Relaxed structures from a DFT study of the reaction O-H* + MoO2Cl2 → O-MoO2Cl* + HCl (first ligand exchange) on Si(100)-(2×1), with one OH and one H on each dimer, and every OH on the same side of the row

They can include metastable forms and reference structures, such as a clean host or a free molecule. Learned potentials proposed many of the starting structures, and made any amorphous part.

A slab (Cl2H24MoO6Si56), relaxed in r2SCAN+rVV10 with the first 32 atoms held:
89
Lattice="10.8715 0 0 0 10.8715 0 0 0 27.5" pbc="T T F"
H 0.806 0.806 6.005
H 6.239 0.804 6
H 1.912 1.912 6.005
H 7.35 1.914 6
H 3.524 3.524 6.005
H 8.957 3.522 6
H 4.63 4.63 6.005
H 10.068 4.632 6
H 0.804 6.239 6
H 6.242 6.242 6.005
H 7.348 7.348 6.005
H 1.914 7.35 6
H 3.522 8.957 6
H 8.959 8.959 6.005
H 4.632 10.068 6
H 10.066 10.066 6.005
Si 0 0 6.928
Si 5.436 0 6.928
Si 2.718 2.718 6.928
Si 8.154 2.718 6.928
Si 0 5.436 6.928
Si 5.436 5.436 6.928
Si 2.718 8.154 6.928
Si 8.154 8.154 6.928
Si 4.077 1.359 8.287
Si 9.513 1.359 8.287
Si 1.359 4.077 8.287
Si 6.795 4.077 8.287
Si 4.077 6.795 8.287
Si 9.513 6.795 8.287
Si 1.359 9.513 8.287
Si 6.795 9.513 8.287
Si 8.132 0.025 9.645
Si 5.466 2.701 9.64
Si 10.848 2.739 9.643
Si 8.167 5.41 9.645
Si 2.696 5.461 9.644
Si 0.023 8.141 9.643
Si 5.413 8.174 9.645
Si 2.736 10.841 9.642
Si 1.345 1.341 10.917
Si 4.093 4.089 10.915
Si 6.781 6.784 10.929
Si 9.517 9.522 10.926
Si 6.803 1.371 11.082
Si 9.502 4.068 11.077
Si 1.362 6.807 11.076
Si 4.074 9.507 11.081
Si 2.757 2.677 12.189
Si 8.176 8.127 12.217
Si 10.858 0.01 12.278
Si 5.427 5.438 12.281
Si 10.863 5.441 12.447
Si 5.444 0 12.458
Si 8.158 2.719 12.506
Si 2.72 8.152 12.496
Si 1.456 3.993 13.605
Si 4.026 1.422 13.72
Si 9.451 6.856 13.73
Si 6.877 9.427 13.661
Si 1.288 9.583 13.74
Si 9.557 1.287 13.804
Si 6.734 4.154 13.756
Si 4.129 6.729 13.789
Si 2.234 0.502 14.944
Si 0.559 2.24 14.873
Si 4.942 3.211 14.949
Si 3.184 4.871 14.925
Si 7.641 5.969 14.948
Si 10.375 8.644 14.949
Si 5.946 7.693 14.951
Si 8.619 10.309 14.971
O 8.512 2.902 16.028
H 10.737 8.265 16.348
H 2.584 0.175 16.357
H 5.274 2.836 16.356
O 0.251 2.892 16.441
O 2.459 5.053 16.426
H 8.001 5.659 16.364
O 5.521 8.183 16.477
O 7.975 10.519 16.484
H 0.867 3.606 16.691
H 6.102 8.851 16.862
H 8.534 0.084 17.147
H 2.953 5.49 17.127
Mo 9.177 2.981 17.584
O 9.535 1.402 18.083
Cl 10.366 4.786 18.432
Cl 7.334 3.465 18.815

A slab (Cl2H24MoO6Si56), relaxed in r2SCAN+rVV10 with the first 32 atoms held:
89
Lattice="10.8715 0 0 0 10.8715 0 0 0 27.5" pbc="T T F"
H 0.806 0.806 6.005
H 6.239 0.804 6
H 1.912 1.912 6.005
H 7.35 1.914 6
H 3.524 3.524 6.005
H 8.957 3.522 6
H 4.63 4.63 6.005
H 10.068 4.632 6
H 0.804 6.239 6
H 6.242 6.242 6.005
H 7.348 7.348 6.005
H 1.914 7.35 6
H 3.522 8.957 6
H 8.959 8.959 6.005
H 4.632 10.068 6
H 10.066 10.066 6.005
Si 0 0 6.928
Si 5.436 0 6.928
Si 2.718 2.718 6.928
Si 8.154 2.718 6.928
Si 0 5.436 6.928
Si 5.436 5.436 6.928
Si 2.718 8.154 6.928
Si 8.154 8.154 6.928
Si 4.077 1.359 8.287
Si 9.513 1.359 8.287
Si 1.359 4.077 8.287
Si 6.795 4.077 8.287
Si 4.077 6.795 8.287
Si 9.513 6.795 8.287
Si 1.359 9.513 8.287
Si 6.795 9.513 8.287
Si 8.135 0.024 9.645
Si 5.468 2.7 9.641
Si 10.846 2.74 9.644
Si 8.166 5.409 9.643
Si 2.695 5.463 9.643
Si 0.026 8.142 9.644
Si 5.41 8.174 9.646
Si 2.733 10.841 9.642
Si 1.342 1.34 10.918
Si 4.093 4.091 10.911
Si 6.781 6.782 10.925
Si 9.52 9.524 10.93
Si 6.806 1.366 11.08
Si 9.503 4.074 11.079
Si 1.365 6.808 11.079
Si 4.066 9.505 11.082
Si 2.759 2.678 12.179
Si 8.182 8.119 12.211
Si 10.86 0.01 12.29
Si 5.422 5.442 12.279
Si 5.445 10.863 12.45
Si 8.159 2.719 12.503
Si 10.862 5.45 12.451
Si 2.714 8.153 12.509
Si 1.457 3.994 13.594
Si 6.88 9.415 13.644
Si 4.026 1.418 13.702
Si 6.728 4.154 13.746
Si 9.454 6.865 13.741
Si 9.562 1.297 13.811
Si 4.133 6.731 13.8
Si 1.278 9.581 13.762
Si 2.252 0.498 14.942
Si 0.581 2.24 14.876
Si 4.936 3.205 14.937
Si 3.179 4.868 14.921
Si 7.656 5.948 14.955
Si 5.962 7.686 14.959
Si 10.35 8.663 14.981
Si 8.589 10.334 14.967
H 2.661 0.181 16.338
H 5.274 2.827 16.343
O 0.321 2.912 16.439
O 2.429 5.04 16.413
H 8.031 5.579 16.352
H 10.712 8.267 16.373
O 7.886 10.609 16.442
O 5.55 8.197 16.48
H 0.921 3.653 16.66
H 6.105 8.902 16.836
H 8.089 0.58 16.879
H 2.935 5.386 17.154
O 0.078 0.46 17.355
O 8.825 2.177 17.537
Mo 10.346 1.799 18.192
Cl 0.814 3.409 19.197
Cl 9.783 0.873 20.181

A slab (Cl2H24MoO6Si56), relaxed in r2SCAN+rVV10 with the first 32 atoms held:
89
Lattice="10.8715 0 0 0 10.8715 0 0 0 27.5" pbc="T T F"
H 0.806 0.806 6.006
H 6.239 0.804 6
H 1.912 1.912 6.006
H 7.35 1.914 6
H 3.524 3.524 6.006
H 8.957 3.522 6
H 4.63 4.63 6.006
H 10.068 4.632 6
H 0.804 6.239 6
H 6.242 6.242 6.006
H 7.348 7.348 6.006
H 1.914 7.35 6
H 3.522 8.957 6
H 8.959 8.959 6.006
H 4.632 10.068 6
H 10.066 10.066 6.006
Si 0 0 6.928
Si 5.436 0 6.928
Si 2.718 2.718 6.928
Si 8.154 2.718 6.928
Si 0 5.436 6.928
Si 5.436 5.436 6.928
Si 2.718 8.154 6.928
Si 8.154 8.154 6.928
Si 4.077 1.359 8.287
Si 9.513 1.359 8.287
Si 1.359 4.077 8.287
Si 6.795 4.077 8.287
Si 4.077 6.795 8.287
Si 9.513 6.795 8.287
Si 1.359 9.513 8.287
Si 6.795 9.513 8.287
Si 8.13 0.021 9.643
Si 5.449 2.692 9.645
Si 10.85 2.743 9.644
Si 8.177 5.423 9.643
Si 2.695 5.456 9.645
Si 0.019 8.123 9.642
Si 5.414 8.179 9.646
Si 2.748 10.855 9.641
Si 1.375 1.371 10.916
Si 4.064 4.066 10.929
Si 6.8 6.805 10.927
Si 9.499 9.495 10.917
Si 6.784 1.35 11.077
Si 9.516 4.089 11.076
Si 1.356 6.789 11.081
Si 4.086 9.525 11.082
Si 5.459 5.41 12.217
Si 0.04 10.831 12.189
Si 2.709 2.72 12.281
Si 8.14 8.164 12.278
Si 8.146 2.723 12.447
Si 5.44 0.001 12.506
Si 0.002 5.434 12.496
Si 2.727 8.153 12.458
Si 9.61 1.275 13.605
Si 6.734 4.138 13.73
Si 4.16 6.709 13.662
Si 9.442 6.865 13.739
Si 1.308 9.576 13.72
Si 4.016 1.436 13.756
Si 1.412 4.012 13.789
Si 6.839 9.441 13.804
Si 2.225 0.493 14.948
Si 0.467 2.153 14.926
Si 4.924 3.251 14.947
Si 7.658 5.926 14.949
Si 10.388 8.656 14.943
Si 8.713 10.393 14.873
Si 3.229 4.974 14.952
Si 5.901 7.591 14.971
O 5.793 0.184 16.027
H 8.022 5.546 16.347
H 2.557 0.117 16.355
O 8.404 0.172 16.44
O 10.614 2.337 16.426
H 5.285 2.94 16.363
H 10.738 8.328 16.357
O 2.804 5.464 16.478
O 5.257 7.801 16.484
H 9.021 0.885 16.692
H 3.384 6.134 16.862
H 0.24 2.764 17.13
H 5.814 8.238 17.147
Mo 6.457 0.265 17.583
O 6.813 9.558 18.085
Cl 7.649 2.068 18.43
Cl 4.614 0.755 18.812

A slab (ClH23MoO6Si56), relaxed in r2SCAN+rVV10 with the first 32 atoms held:
87
Lattice="10.8715 0 0 0 10.8715 0 0 0 27.5" pbc="T T F"
H 0.806 0.806 6.005
H 6.239 0.804 6
H 1.912 1.912 6.005
H 7.35 1.914 6
H 3.524 3.524 6.005
H 8.957 3.522 6
H 4.63 4.63 6.005
H 10.068 4.632 6
H 0.804 6.239 6
H 6.242 6.242 6.005
H 7.348 7.348 6.005
H 1.914 7.35 6
H 3.522 8.957 6
H 8.959 8.959 6.005
H 4.632 10.068 6
H 10.066 10.066 6.005
Si 0 0 6.928
Si 5.436 0 6.928
Si 2.718 2.718 6.928
Si 8.154 2.718 6.928
Si 0 5.436 6.928
Si 5.436 5.436 6.928
Si 2.718 8.154 6.928
Si 8.154 8.154 6.928
Si 4.077 1.359 8.287
Si 9.513 1.359 8.287
Si 1.359 4.077 8.287
Si 6.795 4.077 8.287
Si 4.077 6.795 8.287
Si 9.513 6.795 8.287
Si 1.359 9.513 8.287
Si 6.795 9.513 8.287
Si 8.132 0.023 9.643
Si 5.46 2.696 9.641
Si 10.849 2.74 9.646
Si 8.177 5.41 9.642
Si 2.694 5.459 9.642
Si 0.022 8.135 9.643
Si 5.412 8.176 9.644
Si 2.735 10.852 9.645
Si 1.353 1.359 10.931
Si 4.08 4.079 10.915
Si 6.795 6.79 10.916
Si 9.512 9.515 10.924
Si 6.798 1.362 11.078
Si 9.512 4.074 11.083
Si 1.358 6.796 11.077
Si 4.073 9.515 11.078
Si 2.736 2.709 12.237
Si 5.447 5.423 12.237
Si 8.165 8.137 12.232
Si 10.87 10.865 12.259
Si 8.155 2.715 12.486
Si 0 5.437 12.477
Si 2.718 8.151 12.475
Si 5.442 10.869 12.469
Si 4.026 1.43 13.728
Si 1.455 4.021 13.711
Si 6.726 4.141 13.735
Si 4.151 6.717 13.709
Si 9.446 6.86 13.733
Si 6.873 9.434 13.698
Si 1.285 9.567 13.736
Si 9.564 1.277 13.754
Si 2.244 0.48 14.934
Si 0.553 2.194 14.885
Si 7.642 5.945 14.935
Si 5.929 7.657 14.93
Si 4.937 3.223 14.955
Si 3.227 4.943 14.961
Si 10.364 8.647 14.96
Si 8.636 10.341 14.978
H 7.992 5.586 16.341
H 2.581 0.149 16.35
H 5.305 2.848 16.352
H 10.737 8.27 16.355
O 0.194 2.656 16.464
O 2.711 5.373 16.475
O 5.395 8.048 16.455
O 8.147 10.638 16.529
H 8.012 0.69 16.794
H 3.258 6.009 16.947
H 5.966 8.629 16.97
O 8.302 2.514 17.163
Mo 9.833 2.906 17.802
Cl 9.894 5.026 18.574
O 10.154 1.835 19.057

A slab (ClH23MoO6Si56), relaxed in r2SCAN+rVV10 with the first 32 atoms held:
87
Lattice="10.8715 0 0 0 10.8715 0 0 0 27.5" pbc="T T F"
H 0.806 0.806 6.005
H 6.239 0.804 6
H 1.912 1.912 6.005
H 7.35 1.914 6
H 3.524 3.524 6.005
H 8.957 3.522 6
H 4.63 4.63 6.005
H 10.068 4.632 6
H 0.804 6.239 6
H 6.242 6.242 6.005
H 7.348 7.348 6.005
H 1.914 7.35 6
H 3.522 8.957 6
H 8.959 8.959 6.005
H 4.632 10.068 6
H 10.066 10.066 6.005
Si 0 0 6.928
Si 5.436 0 6.928
Si 2.718 2.718 6.928
Si 8.154 2.718 6.928
Si 0 5.436 6.928
Si 5.436 5.436 6.928
Si 2.718 8.154 6.928
Si 8.154 8.154 6.928
Si 4.077 1.359 8.287
Si 9.513 1.359 8.287
Si 1.359 4.077 8.287
Si 6.795 4.077 8.287
Si 4.077 6.795 8.287
Si 9.513 6.795 8.287
Si 1.359 9.513 8.287
Si 6.795 9.513 8.287
Si 8.131 0.024 9.643
Si 5.459 2.698 9.641
Si 10.849 2.739 9.646
Si 8.177 5.407 9.641
Si 2.695 5.459 9.643
Si 0.024 8.135 9.641
Si 5.412 8.176 9.643
Si 2.732 10.852 9.647
Si 1.349 1.358 10.936
Si 4.081 4.08 10.92
Si 6.793 6.786 10.912
Si 9.515 9.515 10.919
Si 6.797 1.365 11.079
Si 9.512 4.072 11.084
Si 1.36 6.799 11.078
Si 4.072 9.515 11.077
Si 2.736 2.708 12.238
Si 5.446 5.429 12.244
Si 8.173 8.128 12.217
Si 10.863 10.865 12.265
Si 5.438 0.001 12.465
Si 8.154 2.715 12.491
Si 0.002 5.437 12.472
Si 2.722 8.152 12.48
Si 4.024 1.43 13.734
Si 1.453 4.023 13.704
Si 6.729 4.148 13.738
Si 4.154 6.723 13.725
Si 9.447 6.857 13.728
Si 6.871 9.422 13.667
Si 1.287 9.57 13.738
Si 9.549 1.267 13.767
Si 2.231 0.491 14.937
Si 0.535 2.209 14.879
Si 7.652 5.945 14.948
Si 5.944 7.665 14.935
Si 4.939 3.225 14.956
Si 3.224 4.94 14.962
Si 10.369 8.644 14.953
Si 8.61 10.309 14.972
H 8.024 5.58 16.347
H 2.558 0.165 16.358
O 0.152 2.704 16.441
H 5.309 2.851 16.353
H 10.736 8.265 16.35
O 2.702 5.36 16.479
O 5.451 8.118 16.455
O 7.948 10.544 16.468
H 6.014 8.77 16.888
H 3.238 6.003 16.954
H 8.51 0.038 17.175
Mo 10.275 2.523 18.106
O 9.655 0.943 18.235
O 8.984 3.592 18.252
Cl 0.922 2.904 19.729

A slab (ClH23MoO6Si56), relaxed in r2SCAN+rVV10 with the first 32 atoms held:
87
Lattice="10.8715 0 0 0 10.8715 0 0 0 27.5" pbc="T T F"
H 0.806 0.806 6.005
H 6.239 0.804 6
H 1.912 1.912 6.005
H 7.35 1.914 6
H 3.524 3.524 6.005
H 8.957 3.522 6
H 4.63 4.63 6.005
H 10.068 4.632 6
H 0.804 6.239 6
H 6.242 6.242 6.005
H 7.348 7.348 6.005
H 1.914 7.35 6
H 3.522 8.957 6
H 8.959 8.959 6.005
H 4.632 10.068 6
H 10.066 10.066 6.005
Si 0 0 6.928
Si 5.436 0 6.928
Si 2.718 2.718 6.928
Si 8.154 2.718 6.928
Si 0 5.436 6.928
Si 5.436 5.436 6.928
Si 2.718 8.154 6.928
Si 8.154 8.154 6.928
Si 4.077 1.359 8.287
Si 9.513 1.359 8.287
Si 1.359 4.077 8.287
Si 6.795 4.077 8.287
Si 4.077 6.795 8.287
Si 9.513 6.795 8.287
Si 1.359 9.513 8.287
Si 6.795 9.513 8.287
Si 8.131 0.024 9.643
Si 5.46 2.698 9.641
Si 10.849 2.74 9.646
Si 8.177 5.408 9.641
Si 2.695 5.459 9.643
Si 0.024 8.135 9.642
Si 5.412 8.177 9.644
Si 2.733 10.852 9.647
Si 1.349 1.357 10.935
Si 4.08 4.08 10.918
Si 6.794 6.787 10.913
Si 9.515 9.515 10.92
Si 6.797 1.364 11.078
Si 9.512 4.073 11.084
Si 1.36 6.798 11.078
Si 4.072 9.515 11.078
Si 2.737 2.707 12.236
Si 5.444 5.429 12.242
Si 8.172 8.129 12.221
Si 10.863 10.865 12.264
Si 5.44 -0.001 12.466
Si 8.155 2.715 12.489
Si 0.002 5.438 12.473
Si 2.72 8.152 12.481
Si 4.026 1.43 13.731
Si 1.453 4.021 13.704
Si 6.727 4.147 13.734
Si 4.153 6.722 13.724
Si 9.449 6.861 13.732
Si 6.872 9.423 13.674
Si 1.285 9.57 13.739
Si 9.551 1.269 13.764
Si 2.236 0.489 14.935
Si 0.538 2.204 14.876
Si 7.65 5.945 14.942
Si 5.94 7.664 14.936
Si 4.938 3.224 14.954
Si 3.224 4.939 14.963
Si 10.365 8.651 14.959
Si 8.608 10.324 14.975
H 8.018 5.575 16.343
H 2.562 0.166 16.357
O 0.17 2.693 16.442
H 5.31 2.851 16.352
H 10.735 8.27 16.354
O 2.703 5.354 16.481
O 5.44 8.104 16.457
O 7.943 10.583 16.463
H 3.223 6.015 16.949
H 5.99 8.76 16.9
H 8.438 0.206 17.141
Mo 10.529 2.505 18.193
O 9.357 1.273 18.267
Cl 9.684 4.441 18.989
O 0.969 2.012 19.121

A slab (ClH23MoO6Si56), relaxed in r2SCAN+rVV10 with the first 32 atoms held:
87
Lattice="10.8715 0 0 0 10.8715 0 0 0 27.5" pbc="T T F"
H 0.806 0.806 6.006
H 6.239 0.804 6
H 1.912 1.912 6.006
H 7.35 1.914 6
H 3.524 3.524 6.006
H 8.957 3.522 6
H 4.63 4.63 6.006
H 10.068 4.632 6
H 0.804 6.239 6
H 6.242 6.242 6.006
H 7.348 7.348 6.006
H 1.914 7.35 6
H 3.522 8.957 6
H 8.959 8.959 6.006
H 4.632 10.068 6
H 10.066 10.066 6.006
Si 0 0 6.928
Si 5.436 0 6.928
Si 2.718 2.718 6.928
Si 8.154 2.718 6.928
Si 0 5.436 6.928
Si 5.436 5.436 6.928
Si 2.718 8.154 6.928
Si 8.154 8.154 6.928
Si 4.077 1.359 8.287
Si 9.513 1.359 8.287
Si 1.359 4.077 8.287
Si 6.795 4.077 8.287
Si 4.077 6.795 8.287
Si 9.513 6.795 8.287
Si 1.359 9.513 8.287
Si 6.795 9.513 8.287
Si 8.131 0.026 9.643
Si 5.459 2.7 9.642
Si 10.848 2.739 9.647
Si 8.178 5.406 9.641
Si 2.697 5.458 9.644
Si 0.026 8.133 9.64
Si 5.413 8.176 9.643
Si 2.731 10.854 9.647
Si 1.347 1.358 10.938
Si 4.082 4.082 10.924
Si 6.792 6.783 10.912
Si 9.517 9.516 10.914
Si 6.8 1.371 11.078
Si 9.509 4.068 11.086
Si 1.36 6.796 11.078
Si 4.073 9.517 11.075
Si 2.735 2.709 12.239
Si 8.174 8.128 12.208
Si 5.451 5.426 12.252
Si 10.86 10.863 12.266
Si 5.44 0.008 12.459
Si 8.154 2.716 12.502
Si 0 5.433 12.472
Si 2.723 8.152 12.475
Si 4.029 1.434 13.732
Si 1.454 4.024 13.711
Si 4.154 6.727 13.723
Si 9.447 6.859 13.721
Si 6.876 9.428 13.652
Si 1.291 9.57 13.733
Si 9.551 1.265 13.773
Si 6.731 4.148 13.758
Si 2.245 0.483 14.935
Si 0.55 2.194 14.876
Si 7.646 5.964 14.942
Si 5.942 7.682 14.924
Si 10.375 8.64 14.947
Si 4.934 3.228 14.964
Si 3.225 4.945 14.962
Si 8.611 10.297 14.973
H 10.739 8.256 16.344
H 2.577 0.15 16.352
H 5.277 2.851 16.366
H 8.015 5.655 16.356
O 5.471 8.15 16.447
O 0.14 2.635 16.462
O 8.197 2.879 16.5
O 2.7 5.369 16.477
O 7.931 10.472 16.473
H 6.037 8.819 16.852
H 3.243 6.002 16.956
H 8.434 0.01 17.196
Mo 9.522 2.715 17.53
O 9.342 1.217 18.316
Cl 9.597 4.416 19.009

A slab (ClH23MoO6Si56), relaxed in r2SCAN+rVV10 with the first 32 atoms held:
87
Lattice="10.8715 0 0 0 10.8715 0 0 0 27.5" pbc="T T F"
H 0.806 0.806 6.006
H 6.239 0.804 6
H 1.912 1.912 6.006
H 7.35 1.914 6
H 3.524 3.524 6.006
H 8.957 3.522 6
H 4.63 4.63 6.006
H 10.068 4.632 6
H 0.804 6.239 6
H 6.242 6.242 6.006
H 7.348 7.348 6.006
H 1.914 7.35 6
H 3.522 8.957 6
H 8.959 8.959 6.006
H 4.632 10.068 6
H 10.066 10.066 6.006
Si 0 0 6.928
Si 5.436 0 6.928
Si 2.718 2.718 6.928
Si 8.154 2.718 6.928
Si 0 5.436 6.928
Si 5.436 5.436 6.928
Si 2.718 8.154 6.928
Si 8.154 8.154 6.928
Si 4.077 1.359 8.287
Si 9.513 1.359 8.287
Si 1.359 4.077 8.287
Si 6.795 4.077 8.287
Si 4.077 6.795 8.287
Si 9.513 6.795 8.287
Si 1.359 9.513 8.287
Si 6.795 9.513 8.287
Si 8.134 0.023 9.644
Si 5.466 2.699 9.641
Si 10.847 2.742 9.643
Si 8.168 5.414 9.646
Si 2.694 5.46 9.643
Si 0.022 8.14 9.645
Si 5.414 8.174 9.644
Si 2.737 10.842 9.642
Si 1.349 1.348 10.915
Si 4.088 4.086 10.913
Si 6.785 6.791 10.932
Si 9.513 9.519 10.93
Si 6.807 1.366 11.08
Si 9.509 4.079 11.079
Si 1.356 6.799 11.077
Si 4.073 9.504 11.08
Si 2.748 2.688 12.199
Si 8.178 8.127 12.235
Si 10.868 0.007 12.267
Si 5.424 5.438 12.268
Si 8.164 2.723 12.494
Si 10.862 5.445 12.469
Si 2.717 8.141 12.489
Si 5.449 10.863 12.454
Si 1.448 3.992 13.638
Si 4.031 1.415 13.704
Si 6.732 4.156 13.736
Si 6.871 9.425 13.682
Si 1.285 9.57 13.73
Si 9.578 1.297 13.782
Si 4.125 6.719 13.78
Si 9.445 6.856 13.76
Si 2.258 0.471 14.925
Si 0.593 2.205 14.901
Si 4.951 3.198 14.93
Si 3.199 4.86 14.931
Si 8.628 10.341 14.949
Si 7.634 5.953 14.962
Si 5.935 7.673 14.953
Si 10.368 8.659 14.958
H 2.611 0.139 16.338
H 5.295 2.827 16.336
O 10.63 5.546 16.325
H 7.942 5.584 16.373
H 10.736 8.333 16.367
O 0.368 2.718 16.487
O 2.552 5.046 16.467
O 5.475 8.139 16.479
O 8.004 10.645 16.466
H 6.041 8.795 16.899
H 8.55 0.266 17.086
H 3.118 5.376 17.173
Mo 10.853 4.281 17.421
O 9.332 3.997 18.086
Cl 1.257 4.814 19.241
